Relaxed structures from a DFT study of these cases:
- Sn on In's site with added H near the interface of amorphous Al2O3 on bixbyite In2O3(001)
- Sn on In's site near the interface of amorphous Al2O3 on bixbyite In2O3(001)

They can include metastable forms and reference structures, such as a clean host or a free molecule. Learned potentials proposed many of the starting structures, and made any amorphous part.

A periodic cell (Al44In47O138Sn, charge +1), relaxed in HSE06:
230
Lattice="10.1571 0 0 0 10.1571 0 0 0 26.5713" pbc="T T T"
O 1.571 1.091 0.002
O 9.574 3.167 0.017
O 6.495 3.947 0.206
O 1.945 4.498 0.195
O 3.86 9.43 0.359
In 2.656 7.726 0.919
In 0.092 4.93 1.023
In 7.595 7.716 1.146
In 0.206 9.798 1.089
In 7.873 2.65 1.155
In 2.711 2.794 1.192
In 5.311 5.387 1.202
In 5.269 0.53 1.263
O 9.305 1.203 2.138
O 1.177 6.394 2.136
O 4.184 4.015 2.244
O 6.306 9.062 2.152
O 3.986 6.759 2.304
O 1.703 9.124 2.432
O 8.76 4.113 2.494
O 6.759 6.3 2.517
O 9.057 8.628 2.488
O 3.651 1.321 2.555
O 6.489 1.688 2.659
O 1.383 3.599 2.66
In 7.817 0.092 3.34
In 2.639 5.217 3.295
In 0.476 7.725 3.639
In 5.493 7.721 3.64
In 9.987 2.66 3.666
In 4.902 2.662 3.753
In 2.652 0.134 3.976
In 7.785 5.204 4.037
O 1.348 1.685 4.836
O 6.432 3.665 4.832
O 9.099 6.786 4.812
O 3.999 8.706 4.752
O 8.748 1.256 4.898
O 3.647 4.125 4.915
O 1.727 6.336 4.878
O 6.775 9.165 4.882
O 6.308 6.426 5.24
O 1.24 9.088 5.227
O 4.099 1.327 5.297
O 9.205 4.014 5.27
In 0.161 0.484 6.207
In 2.677 2.699 6.22
In 7.78 2.695 6.21
In 5.208 4.886 6.229
In 0.157 5.572 6.213
In 2.673 7.757 6.205
In 7.739 7.752 6.193
In 5.213 9.946 6.186
O 6.403 1.296 7.191
O 1.258 4.037 7.219
O 4.103 6.436 7.208
O 9.107 9.166 7.192
O 3.66 9.195 7.54
O 1.687 1.276 7.584
O 6.8 4.096 7.557
O 8.723 6.377 7.554
O 1.328 6.812 7.64
O 9.066 1.662 7.717
O 4.024 3.654 7.673
O 6.452 8.807 7.701
Sn 7.749 0.165 8.376
In 2.681 5.241 8.437
In 0.502 2.705 8.779
In 5.572 2.715 8.778
In 4.848 7.792 8.768
In 9.947 7.773 8.757
In 2.675 0.167 9.096
In 7.764 5.247 9.087
O 6.406 6.818 9.828
O 6.839 1.249 9.86
O 4.039 1.731 9.927
O 9.122 3.683 9.864
O 1.297 8.773 9.878
O 8.678 9.263 9.859
O 1.71 4.136 9.987
O 3.624 6.391 9.967
O 1.271 1.374 10.35
O 6.373 4.057 10.299
O 9.183 6.457 10.323
O 4.061 9.158 10.311
In 5.167 0.529 11.335
In 7.802 2.732 11.279
In 0.145 4.902 11.312
In 5.246 5.613 11.288
In 2.668 7.827 11.307
In 7.708 7.793 11.275
In 0.13 10.023 11.3
In 2.686 2.702 11.35
O 4.135 4.054 12.17
O 6.291 9.153 12.198
O 9.177 1.389 12.358
O 1.234 6.449 12.353
O 6.412 1.822 12.571
O 8.764 4.138 12.641
O 6.797 6.372 12.599
O 9.094 8.784 12.578
O 1.681 9.218 12.641
O 4.026 6.888 12.681
O 3.621 1.329 12.836
O 1.364 3.674 12.752
In 7.671 0.151 13.409
In 2.736 5.291 13.408
In 4.932 2.762 13.837
In 0.389 7.78 13.787
In 10 2.757 13.93
In 5.506 7.752 13.937
In 7.884 5.327 14.164
In 2.546 0.093 14.283
O 3.873 4.293 14.821
O 6.99 8.963 14.837
O 8.929 7.004 14.855
O 4.169 9.095 14.968
O 1.063 1.453 15.088
O 6.729 3.589 15.061
O 8.678 1.141 15.173
O 5.814 1.276 15.154
O 6.127 6.159 15.252
O 2.156 6.301 15.258
O 9.363 4.183 15.353
O 1.093 8.955 15.396
Al 7.263 2.022 15.779
Al 7.999 8.09 15.923
Al 4.776 0.199 16.052
Al 10.143 0.197 16.088
Al 6.017 4.734 16.241
O 3.34 1.204 16.262
Al 3.098 4.955 16.302
O 1.636 3.906 16.439
Al 1.72 7.293 16.694
Al 1.914 2.122 16.757
Al 0.074 4.777 16.757
O 9.131 9.073 16.896
O 4.64 4.092 17.151
O 0.162 6.508 17.224
O 7.049 7.632 17.331
O 7.465 4.881 17.373
O 0.623 1.098 17.535
O 7.325 2.097 17.541
O 5.637 9.982 17.51
O 3.013 6.21 17.616
O 1.439 8.543 17.977
Al 9.836 8.136 18.325
Al 8.011 3.498 18.424
O 9.785 3.965 18.368
Al 7.475 6.318 18.381
O 2.422 2.813 18.515
Al 5.87 8.42 18.471
Al 4.147 3.228 18.604
Al 6.518 0.869 18.705
O 4.18 8.199 18.921
O 5.969 6.512 19.237
Al 0.73 0.712 19.279
Al 3.771 6.407 19.317
Al 2.578 8.749 19.29
O 4.993 1.819 19.378
O 8.784 6.97 19.413
Al 1.093 3.584 19.47
O 6.826 9.429 19.555
O 9.727 9.521 19.604
O 6.902 3.923 19.704
O 4.21 4.584 19.713
O 2.423 0.27 19.771
O 7.693 1.459 20.025
O 2.194 7.257 20.125
O 0.266 2.176 20.199
O 1.82 4.723 20.611
Al 5.904 5.294 20.604
Al 8.218 9.867 20.649
Al 3.931 1.007 20.779
Al 6.494 2.575 20.921
O 4.377 6.357 21.189
Al 8.509 6.827 21.229
O 3.086 2.427 21.527
Al 3.623 4.211 21.492
Al 1.573 6.303 21.462
Al 9.309 2.284 21.638
O 5.546 1.223 21.738
O 7.266 5.719 21.683
O 5.441 3.939 21.787
O 7.855 8.407 21.785
O 3.733 9.493 21.777
O 10.011 6.176 21.944
O 9.156 0.544 22.029
O 7.782 2.984 22.091
Al 4.005 7.73 22.22
O 0.21 3.399 22.567
O 2.368 7.305 22.758
Al 1.887 2.806 22.917
O 1.473 0.938 22.955
Al 6.915 4.232 23.086
O 2.78 4.47 23.054
Al 2.928 10.15 23.2
Al 6.924 8.321 23.345
Al 10.147 0.054 23.408
Al 9.959 4.988 23.36
Al 5.711 1.192 23.486
O 5.216 7.753 23.519
O 0.121 8.548 23.948
O 6.883 10.033 23.997
O 4.091 0.915 24.132
O 8.428 4.716 24.12
O 6.159 2.73 24.179
O 6.117 5.396 24.163
O 7.952 7.417 24.427
O 0.889 5.843 24.497
Al 1.758 7.638 24.486
O 2.518 9.291 24.627
O 1.678 3.009 24.688
O 9.474 1.014 24.797
Al 4.848 6.353 24.917
Al 2.405 4.769 25.03
Al 7.505 5.84 25.217
Al 7.908 0.33 25.398
O 3.149 6.784 25.377
Al 9.458 7.785 25.401
O 4.199 4.594 25.532
Al 0.452 2.181 25.619
Al 5.31 3.217 25.641
Al 3.213 0.42 25.754
O 6.061 6.721 26.294
O 0.885 8.05 26.324
O 8.614 9.135 26.338
O 6.93 1.14 26.55
O 4.219 1.952 26.451
O 8.803 6.335 26.517

A periodic cell (Al44In47O138Sn, net moment 1 μB), relaxed in HSE06:
230
Lattice="10.1571 0 0 0 10.1571 0 0 0 26.5713" pbc="T T T"
O 9.57 3.17 0.003
O 6.498 3.957 0.185
O 1.941 4.489 0.183
O 3.862 9.426 0.346
In 2.652 7.727 0.926
In 0.096 4.923 1.034
In 7.603 7.716 1.148
In 0.204 9.801 1.088
In 7.871 2.652 1.151
In 2.715 2.796 1.194
In 5.322 5.39 1.211
In 5.268 0.528 1.261
O 9.304 1.207 2.124
O 1.182 6.399 2.126
O 6.309 9.062 2.141
O 4.188 4.013 2.232
O 3.99 6.758 2.294
O 1.707 9.126 2.417
O 3.651 1.321 2.542
O 8.758 4.114 2.483
O 6.767 6.301 2.509
O 9.062 8.63 2.476
O 6.49 1.691 2.643
O 1.377 3.607 2.647
In 7.818 0.095 3.342
In 2.645 5.22 3.3
In 0.478 7.726 3.641
In 5.497 7.724 3.645
In 9.988 2.662 3.668
In 4.906 2.661 3.754
In 2.655 0.135 3.975
In 7.788 5.204 4.039
O 3.997 8.709 4.743
O 1.352 1.687 4.826
O 6.437 3.665 4.825
O 9.1 6.787 4.804
O 8.751 1.256 4.891
O 3.651 4.125 4.906
O 1.727 6.337 4.872
O 6.775 9.167 4.875
O 6.31 6.426 5.23
O 1.24 9.088 5.215
O 4.101 1.328 5.286
O 9.211 4.013 5.259
In 0.165 0.482 6.208
In 2.679 2.699 6.221
In 7.783 2.696 6.213
In 5.211 4.889 6.23
In 0.159 5.571 6.216
In 2.675 7.76 6.205
In 7.741 7.752 6.196
In 5.215 9.951 6.189
O 6.4 1.3 7.197
O 1.26 4.036 7.219
O 4.107 6.438 7.208
O 9.114 9.165 7.197
O 3.662 9.197 7.539
O 1.689 1.275 7.582
O 6.801 4.1 7.556
O 8.728 6.373 7.553
O 1.335 6.813 7.641
O 9.066 1.665 7.715
O 4.024 3.655 7.671
O 6.456 8.806 7.698
Sn 7.752 0.165 8.382
In 2.684 5.241 8.44
In 0.502 2.705 8.779
In 5.571 2.716 8.777
In 4.854 7.792 8.766
In 9.954 7.773 8.757
In 2.679 0.168 9.096
In 7.768 5.247 9.085
O 6.411 6.818 9.834
O 6.84 1.248 9.873
O 4.04 1.734 9.938
O 9.124 3.683 9.872
O 1.302 8.772 9.89
O 8.682 9.264 9.872
O 1.714 4.137 9.996
O 3.63 6.388 9.975
O 6.375 4.055 10.306
O 9.188 6.459 10.33
O 4.067 9.157 10.316
O 1.272 1.376 10.356
In 5.177 0.528 11.33
In 7.806 2.731 11.279
In 0.15 4.904 11.311
In 5.25 5.612 11.286
In 2.672 7.827 11.306
In 7.712 7.793 11.273
In 0.129 10.023 11.298
In 2.687 2.701 11.352
O 4.14 4.054 12.184
O 6.29 9.149 12.212
O 9.184 1.39 12.375
O 1.237 6.447 12.365
O 6.42 1.819 12.584
O 6.8 6.374 12.609
O 9.093 8.786 12.593
O 8.771 4.138 12.651
O 4.028 6.891 12.691
O 1.677 9.215 12.657
O 1.376 3.673 12.77
O 3.624 1.33 12.853
In 7.677 0.15 13.41
In 2.744 5.292 13.41
In 4.937 2.767 13.832
In 0.389 7.779 13.787
In 10.006 2.756 13.93
In 5.512 7.759 13.931
In 7.89 5.33 14.162
In 2.551 0.09 14.28
O 3.902 4.319 14.837
O 6.988 8.973 14.849
O 8.932 7.004 14.871
O 4.168 9.096 14.985
O 1.066 1.442 15.099
O 6.735 3.593 15.065
O 8.682 1.137 15.191
O 5.812 1.288 15.168
O 6.139 6.175 15.264
O 2.147 6.295 15.266
O 9.368 4.18 15.364
O 1.105 8.933 15.422
Al 7.267 2.026 15.781
Al 7.993 8.088 15.926
Al 4.776 0.207 16.057
Al 10.142 0.192 16.095
Al 6.001 4.738 16.227
O 3.344 1.21 16.286
Al 3.098 4.969 16.306
O 1.644 3.907 16.45
Al 1.714 7.322 16.678
Al 1.912 2.119 16.762
Al 0.083 4.785 16.756
O 9.129 9.068 16.903
O 4.64 4.095 17.162
O 0.169 6.514 17.235
O 7.043 7.643 17.341
O 7.453 4.887 17.372
O 0.619 1.096 17.542
O 7.328 2.099 17.547
O 5.637 9.99 17.517
O 3.024 6.229 17.614
O 1.434 8.547 17.994
Al 9.833 8.126 18.327
Al 8.006 3.51 18.415
O 9.781 3.969 18.367
Al 7.457 6.32 18.38
O 2.419 2.806 18.522
Al 5.864 8.433 18.47
Al 4.142 3.225 18.603
Al 6.522 0.874 18.708
O 4.18 8.212 18.934
O 5.949 6.505 19.233
Al 0.726 0.703 19.28
Al 3.784 6.411 19.313
Al 2.573 8.745 19.304
O 4.994 1.821 19.384
O 8.771 6.965 19.413
Al 1.085 3.579 19.465
O 6.822 9.431 19.56
O 9.722 9.513 19.61
O 6.9 3.92 19.704
O 4.204 4.581 19.714
O 2.418 0.268 19.779
O 7.693 1.456 20.033
O 2.2 7.248 20.133
O 0.259 2.17 20.195
O 1.811 4.716 20.601
Al 5.899 5.288 20.606
Al 8.215 9.861 20.652
Al 3.928 1.003 20.78
Al 6.485 2.571 20.918
O 4.378 6.355 21.192
Al 8.508 6.822 21.228
O 3.084 2.424 21.525
Al 3.617 4.208 21.483
Al 1.578 6.288 21.47
Al 9.295 2.278 21.629
O 5.542 1.218 21.738
O 7.264 5.714 21.677
O 5.434 3.934 21.784
O 7.851 8.401 21.784
O 3.729 9.49 21.774
O 10.009 6.169 21.94
O 9.15 0.54 22.029
O 7.773 2.979 22.089
Al 4 7.727 22.221
O 0.198 3.394 22.556
O 2.363 7.307 22.759
O 1.469 0.935 22.944
Al 1.875 2.807 22.904
O 2.758 4.481 23.03
Al 6.909 4.225 23.087
Al 2.923 10.148 23.196
Al 6.921 8.316 23.345
Al 10.145 0.053 23.406
Al 9.951 4.982 23.358
Al 5.71 1.187 23.485
O 5.213 7.755 23.515
O 0.114 8.546 23.938
O 6.884 10.03 23.991
O 4.089 0.911 24.125
O 8.421 4.709 24.117
O 6.155 2.728 24.171
O 6.115 5.399 24.15
O 7.95 7.407 24.418
O 0.881 5.84 24.489
Al 1.752 7.639 24.491
O 2.512 9.292 24.622
O 1.673 3.011 24.672
O 9.473 1.017 24.788
Al 4.842 6.341 24.914
Al 2.399 4.773 25.025
Al 7.497 5.832 25.22
Al 7.91 0.331 25.394
O 3.144 6.773 25.363
Al 9.454 7.779 25.395
O 4.192 4.584 25.502
Al 0.453 2.185 25.614
Al 5.306 3.215 25.636
Al 3.211 0.421 25.752
O 6.055 6.716 26.284
O 0.887 8.041 26.304
O 8.614 9.134 26.325
O 4.218 1.951 26.441
O 6.925 1.147 26.533
O 8.799 6.334 26.51
O 1.572 1.091 26.558

A periodic cell (Al44HIn47O138Sn, charge +2), relaxed in r2SCAN:
231
Lattice="10.1571 0 0 0 10.1571 0 0 0 26.5713" pbc="T T T"
O 6.494 4.031 0.132
O 1.968 4.549 0.267
O 3.879 9.486 0.355
In 2.679 7.777 0.918
In 0.078 4.985 1.035
In 0.21 9.841 1.04
In 7.879 2.703 1.103
In 7.583 7.766 1.119
In 5.293 0.587 1.239
In 2.703 2.802 1.203
In 5.329 5.438 1.222
O 9.316 1.244 2.106
O 1.187 6.44 2.134
O 4.197 4.048 2.227
O 6.303 9.109 2.154
O 3.993 6.803 2.328
O 1.708 9.175 2.413
O 3.663 1.353 2.548
O 8.75 4.142 2.48
O 6.774 6.345 2.523
O 9.054 8.666 2.471
O 6.509 1.75 2.639
O 1.387 3.627 2.68
In 7.822 0.129 3.307
In 2.646 5.252 3.279
In 9.98 2.681 3.647
In 0.469 7.768 3.613
In 5.497 7.758 3.638
In 4.911 2.696 3.737
In 2.651 0.167 3.958
In 7.787 5.229 4.029
O 1.344 1.707 4.83
O 6.435 3.691 4.831
O 9.106 6.812 4.802
O 3.996 8.739 4.754
O 8.743 1.268 4.887
O 3.649 4.162 4.908
O 1.722 6.356 4.872
O 6.779 9.205 4.888
O 1.226 9.107 5.217
O 4.104 1.363 5.29
O 9.206 4.031 5.266
O 6.31 6.457 5.252
In 0.159 0.503 6.196
In 2.675 2.725 6.197
In 7.778 2.698 6.189
In 5.213 4.907 6.22
In 0.167 5.588 6.194
In 2.654 7.777 6.172
In 7.759 7.784 6.162
In 5.21 9.977 6.168
O 6.399 1.293 7.201
O 1.254 4.051 7.217
O 4.084 6.455 7.198
O 9.111 9.181 7.206
O 3.631 9.242 7.516
O 1.691 1.292 7.579
O 6.809 4.087 7.554
O 8.728 6.395 7.554
O 9.068 1.683 7.714
O 4.027 3.67 7.668
O 1.347 6.825 7.655
O 6.461 8.789 7.752
Sn 7.763 0.192 8.394
In 2.685 5.234 8.437
In 4.711 7.834 8.73
In 0.519 2.704 8.772
In 5.561 2.724 8.776
In 9.967 7.78 8.764
H 6.966 7.593 8.937
In 2.66 0.189 9.103
In 7.854 5.167 9.053
O 6.573 6.982 9.603
O 6.839 1.277 9.878
O 4.039 1.729 9.93
O 9.134 3.642 9.879
O 1.311 8.762 9.899
O 8.672 9.25 9.884
O 1.727 4.136 9.994
O 3.718 6.365 9.982
O 6.376 4.136 10.284
O 9.182 6.438 10.328
O 4.052 9.151 10.317
O 1.258 1.365 10.358
In 7.785 2.724 11.303
In 0.144 4.877 11.325
In 2.671 7.815 11.337
In 0.141 10.016 11.344
In 5.164 0.52 11.355
In 2.671 2.663 11.373
In 5.194 5.538 11.361
In 7.784 7.79 11.363
O 4.115 3.988 12.201
O 6.296 9.126 12.203
O 1.232 6.431 12.332
O 9.161 1.376 12.369
O 6.776 6.344 12.523
O 6.392 1.819 12.592
O 8.738 4.13 12.632
O 9.126 8.783 12.642
O 4.014 6.85 12.7
O 1.691 9.189 12.671
O 3.616 1.279 12.84
O 1.333 3.639 12.751
In 2.691 5.252 13.421
In 7.651 0.146 13.454
In 0.424 7.724 13.845
In 4.901 2.708 13.907
In 9.98 2.721 13.951
In 5.489 7.739 13.959
In 7.857 5.295 14.159
In 2.553 0.062 14.317
O 3.792 4.233 14.821
O 8.897 6.984 14.833
O 6.985 8.928 14.861
O 4.156 9.033 15.003
O 1.056 1.413 15.084
O 6.694 3.551 15.083
O 8.676 1.128 15.191
O 5.828 1.194 15.168
O 6.097 6.108 15.207
O 2.114 6.307 15.235
O 9.321 4.166 15.333
O 1.101 8.92 15.451
Al 7.248 1.993 15.799
Al 8.006 8.066 15.956
Al 4.782 0.128 16.095
Al 10.137 0.174 16.112
O 3.356 1.184 16.226
Al 6.036 4.733 16.274
Al 3.05 4.912 16.306
O 1.582 3.87 16.398
Al 1.919 2.097 16.739
Al 0.034 4.766 16.735
Al 1.67 7.287 16.698
O 9.128 9.064 16.925
O 4.628 4.092 17.12
O 0.094 6.503 17.181
O 7.051 7.576 17.34
O 7.474 4.862 17.387
O 0.638 1.078 17.538
O 7.292 2.056 17.553
O 2.845 6.115 17.638
O 5.585 9.888 17.576
O 1.456 8.499 18.028
O 9.765 3.929 18.324
Al 8.002 3.452 18.434
Al 7.594 6.308 18.406
Al 9.857 8.145 18.38
O 2.453 2.792 18.457
Al 4.177 3.204 18.574
Al 5.856 8.286 18.58
Al 6.507 0.807 18.723
O 4.138 7.997 18.965
Al 0.757 0.71 19.286
O 5.006 1.806 19.371
Al 1.1 3.591 19.372
Al 3.38 6.233 19.403
O 6.205 6.59 19.393
O 8.901 6.953 19.449
Al 2.598 8.719 19.358
O 6.822 9.399 19.596
O 9.739 9.542 19.613
O 6.925 3.917 19.72
O 4.287 4.572 19.661
O 2.459 0.273 19.761
O 7.714 1.453 20.023
O 0.308 2.196 20.18
O 1.888 4.867 20.289
O 2.109 7.32 20.294
Al 5.945 5.322 20.605
Al 8.233 9.842 20.665
Al 3.94 1.018 20.776
Al 6.501 2.573 20.92
O 4.299 6.277 21.214
Al 8.572 6.79 21.26
Al 3.693 4.248 21.431
O 3.108 2.483 21.516
Al 9.286 2.28 21.585
Al 1.665 6.174 21.642
O 5.549 1.228 21.73
O 7.311 5.687 21.741
O 5.455 3.95 21.794
O 7.904 8.379 21.801
O 3.745 9.504 21.772
O 9.172 0.547 22.019
O 10.057 6.125 22.007
O 7.774 2.96 22.102
Al 3.999 7.731 22.196
O 0.169 3.398 22.525
O 2.523 4.684 22.733
Al 1.848 2.863 22.832
O 2.406 7.362 22.858
O 1.496 0.982 22.951
Al 6.944 4.244 23.083
Al 2.94 0.004 23.202
Al 6.951 8.301 23.341
Al 0.009 0.083 23.398
Al 9.96 4.966 23.406
Al 5.739 1.193 23.475
O 5.226 7.746 23.496
O 0.118 8.579 23.956
O 6.906 10.027 23.983
O 4.116 0.931 24.124
O 6.179 2.733 24.168
O 8.438 4.675 24.175
O 6.125 5.393 24.177
O 7.955 7.382 24.44
Al 1.76 7.716 24.527
O 1.685 3.151 24.618
O 0.855 5.889 24.572
O 2.503 9.36 24.661
O 9.499 1.058 24.787
Al 4.841 6.385 24.882
Al 2.343 4.881 25.137
Al 7.499 5.8 25.255
Al 7.93 0.359 25.371
O 4.128 4.609 25.351
O 3.142 6.83 25.443
Al 9.456 7.777 25.388
Al 0.478 2.254 25.566
Al 5.285 3.284 25.571
Al 3.241 0.48 25.744
O 6.03 6.759 26.293
O 0.877 8.088 26.335
O 8.614 9.153 26.311
O 4.236 2.018 26.436
O 1.601 1.177 26.536
O 6.959 1.17 26.535
O 8.793 6.346 26.547
O 9.606 3.225 26.565

A periodic cell (Al44HIn47O138Sn), relaxed in r2SCAN:
231
Lattice="10.1571 0 0 0 10.1571 0 0 0 26.5713" pbc="T T T"
O 6.486 4.016 0.121
O 1.954 4.514 0.254
O 3.861 9.468 0.347
In 2.667 7.761 0.939
In 7.869 2.685 1.11
In 0.08 4.953 1.073
In 7.6 7.741 1.126
In 0.207 9.823 1.058
In 5.277 0.568 1.242
In 2.697 2.786 1.229
In 5.333 5.421 1.234
O 9.311 1.234 2.096
O 1.192 6.429 2.134
O 6.299 9.085 2.091
O 4.192 4.028 2.229
O 3.995 6.781 2.315
O 1.707 9.162 2.418
O 8.735 4.116 2.481
O 6.788 6.318 2.498
O 9.07 8.648 2.457
O 3.645 1.331 2.55
O 6.491 1.736 2.616
O 1.359 3.624 2.679
In 7.821 0.118 3.299
In 2.646 5.238 3.314
In 0.478 7.754 3.645
In 5.501 7.751 3.627
In 9.967 2.663 3.691
In 4.9 2.669 3.764
In 2.63 0.154 3.998
In 7.765 5.185 4.047
O 3.973 8.712 4.732
O 9.103 6.774 4.772
O 6.777 9.175 4.779
O 8.725 1.256 4.885
O 1.326 1.691 4.852
O 6.428 3.637 4.852
O 3.639 4.13 4.908
O 1.726 6.355 4.881
O 6.295 6.404 5.18
O 1.208 9.099 5.241
O 4.085 1.331 5.287
O 9.19 4.008 5.276
In 7.756 7.742 6.13
In 2.667 2.701 6.239
In 5.201 4.909 6.24
In 0.156 5.571 6.221
In 2.672 7.774 6.231
In 5.208 9.932 6.152
In 0.107 0.483 6.257
In 7.767 2.665 6.26
O 6.346 1.269 7.228
O 1.253 4.042 7.22
O 4.104 6.458 7.216
O 9.052 9.158 7.224
O 6.399 8.659 7.439
O 8.734 6.365 7.531
O 3.637 9.229 7.55
O 1.669 1.284 7.591
O 6.798 4.121 7.554
O 1.325 6.825 7.645
O 9.024 1.637 7.735
O 4.019 3.669 7.669
In 2.691 5.266 8.447
Sn 7.58 0.085 8.483
In 0.467 2.705 8.781
In 5.579 2.773 8.803
In 9.936 7.798 8.752
In 4.885 7.888 8.795
In 2.652 0.179 9.115
In 7.764 5.284 9.088
H 6.177 9.51 9.545
O 6.42 6.85 9.825
O 6.951 1.489 9.894
O 4.055 1.743 9.914
O 9.137 3.741 9.861
O 1.274 8.78 9.889
O 8.718 9.291 9.909
O 1.732 4.141 9.986
O 3.632 6.426 9.967
O 6.369 4.136 10.321
O 9.185 6.493 10.33
O 1.259 1.395 10.364
O 3.959 9.181 10.383
In 5.252 0.515 11.238
In 7.811 2.805 11.316
In 0.159 4.924 11.292
In 5.234 5.653 11.287
In 2.632 7.829 11.318
In 7.697 7.836 11.271
In 0.114 10.045 11.318
In 2.702 2.693 11.352
O 4.144 4.058 12.167
O 6.271 9.155 12.258
O 9.184 1.417 12.399
O 1.221 6.455 12.358
O 6.416 1.825 12.594
O 8.779 4.18 12.648
O 6.795 6.401 12.611
O 9.07 8.806 12.622
O 1.367 3.675 12.75
O 4.013 6.897 12.696
O 1.646 9.219 12.678
O 3.623 1.318 12.837
In 7.657 0.167 13.444
In 2.737 5.285 13.392
In 4.925 2.741 13.839
In 0.374 7.782 13.8
In 10.012 2.76 13.933
In 5.507 7.768 13.941
In 7.869 5.345 14.158
In 2.572 0.086 14.277
O 3.831 4.256 14.816
O 8.914 7.016 14.881
O 6.974 8.984 14.898
O 4.152 9.054 15.013
O 1.073 1.428 15.091
O 6.726 3.583 15.076
O 8.688 1.141 15.212
O 5.815 1.249 15.19
O 9.346 4.192 15.342
O 6.102 6.162 15.26
O 2.148 6.296 15.252
O 1.109 8.917 15.453
Al 7.258 2.017 15.789
Al 7.998 8.102 15.962
Al 4.788 0.151 16.089
Al 10.143 0.19 16.101
O 3.361 1.186 16.276
Al 6.028 4.745 16.251
Al 3.066 4.943 16.286
O 1.609 3.883 16.424
Al 1.926 2.102 16.732
Al 0.066 4.791 16.73
Al 1.688 7.328 16.66
O 9.14 9.08 16.937
O 4.639 4.098 17.124
O 0.129 6.523 17.205
O 7.466 4.881 17.389
O 7.066 7.613 17.364
O 0.637 1.091 17.538
O 7.306 2.07 17.556
O 2.876 6.141 17.64
O 5.588 9.905 17.582
O 1.472 8.52 18.025
O 9.771 3.949 18.324
Al 8.006 3.482 18.412
Al 7.587 6.322 18.401
Al 9.875 8.133 18.361
O 2.456 2.782 18.477
Al 4.177 3.204 18.559
Al 5.861 8.307 18.576
Al 6.524 0.817 18.715
O 4.151 8.02 18.989
Al 0.761 0.704 19.273
O 5.021 1.819 19.383
Al 1.099 3.586 19.364
Al 3.412 6.25 19.387
O 6.197 6.589 19.393
O 8.899 6.95 19.449
Al 2.598 8.721 19.36
O 6.824 9.408 19.603
O 9.749 9.53 19.617
O 6.936 3.911 19.72
O 4.288 4.571 19.656
O 2.461 0.273 19.771
O 7.727 1.446 20.038
O 0.303 2.188 20.172
O 1.885 4.844 20.304
O 2.114 7.308 20.285
Al 5.945 5.31 20.595
Al 8.242 9.832 20.661
Al 3.939 1.016 20.772
Al 6.491 2.564 20.91
O 4.3 6.273 21.211
Al 8.569 6.781 21.252
Al 3.679 4.243 21.416
O 3.105 2.474 21.517
Al 9.266 2.266 21.561
Al 1.664 6.164 21.633
O 5.544 1.218 21.732
O 7.31 5.677 21.734
O 5.446 3.942 21.783
O 7.903 8.368 21.798
O 3.743 9.496 21.772
O 9.171 0.536 22.019
O 10.054 6.116 22
O 7.761 2.947 22.102
Al 3.996 7.723 22.195
O 0.155 3.387 22.507
O 2.519 4.674 22.732
Al 1.835 2.855 22.821
O 1.494 0.971 22.943
O 2.4 7.353 22.852
Al 6.934 4.231 23.078
Al 2.938 10.155 23.198
Al 6.949 8.288 23.339
Al 0.008 0.075 23.398
Al 9.953 4.953 23.398
Al 5.737 1.181 23.476
O 5.223 7.739 23.491
O 0.113 8.569 23.949
O 6.906 10.016 23.977
O 4.114 0.917 24.123
O 6.166 2.726 24.162
O 8.43 4.664 24.165
O 6.12 5.386 24.161
O 7.953 7.367 24.432
Al 1.758 7.702 24.529
O 1.667 3.138 24.604
O 0.85 5.875 24.559
O 2.497 9.35 24.651
O 9.495 1.052 24.781
Al 4.834 6.359 24.883
Al 2.334 4.864 25.132
O 4.119 4.585 25.33
Al 7.488 5.787 25.255
Al 7.929 0.346 25.372
O 3.136 6.807 25.433
Al 9.454 7.761 25.386
Al 0.471 2.247 25.572
Al 5.275 3.262 25.575
Al 3.227 0.469 25.746
O 6.024 6.73 26.279
O 0.881 8.07 26.321
O 8.617 9.14 26.3
O 4.221 2.002 26.434
O 1.591 1.165 26.529
O 6.945 1.166 26.514
O 8.796 6.329 26.536
O 9.59 3.217 26.558
